Relaxed structures from a DFT study of the hcp Ru(0001) / 12.3 C atoms per nm² / hcp Ru(0001) junction

They can include metastable forms and reference structures, such as a clean host or a free molecule. Learned potentials proposed many of the starting structures, and made any amorphous part.

One of the parted halves (C5Ru45), relaxed in r2SCAN with the first 18 atoms held:
50
Lattice="8.1127 0 0 -4.0563 7.0258 0 0 0 33" pbc="T T F"
Ru 0 0 24.196
Ru 2.704 0 24.196
Ru 5.408 0 24.196
Ru -1.353 2.342 24.196
Ru 1.352 2.342 24.196
Ru 4.056 2.342 24.196
Ru -2.705 4.684 24.196
Ru 0 4.684 24.196
Ru 2.704 4.684 24.196
Ru 0 1.561 26.327
Ru 2.704 1.561 26.327
Ru 5.408 1.561 26.327
Ru -1.353 3.903 26.327
Ru 1.352 3.903 26.327
Ru 4.056 3.903 26.327
Ru -2.705 6.245 26.327
Ru 0 6.245 26.327
Ru 2.704 6.245 26.327
C 1.311 5.555 16.349
C 1.273 6.888 16.408
C -1.352 2.346 16.688
C 1.513 2.317 16.716
C 5.264 4.807 16.75
Ru 1.381 4.012 17.64
Ru 5.356 1.47 17.654
Ru 0.034 1.561 17.742
Ru -1.386 3.931 17.724
Ru 2.773 1.537 17.826
Ru 4.011 3.888 17.825
Ru -0.043 6.239 17.9
Ru 2.711 6.236 17.886
Ru -2.71 6.315 17.859
Ru 0.003 0.032 19.936
Ru 4.077 2.34 19.904
Ru -1.349 2.351 19.909
Ru -0.004 4.662 19.887
Ru 2.697 4.668 19.909
Ru 5.394 4.693 19.931
Ru 2.694 0.013 19.987
Ru 5.408 0.007 19.956
Ru 1.364 2.337 19.973
Ru -0.005 1.566 22.08
Ru 2.714 1.57 22.083
Ru 5.411 1.572 22.072
Ru -1.353 3.902 22.06
Ru 1.349 3.907 22.075
Ru 4.053 3.901 22.096
Ru -2.712 6.24 22.086
Ru -0.002 6.238 22.079
Ru 2.71 6.24 22.096
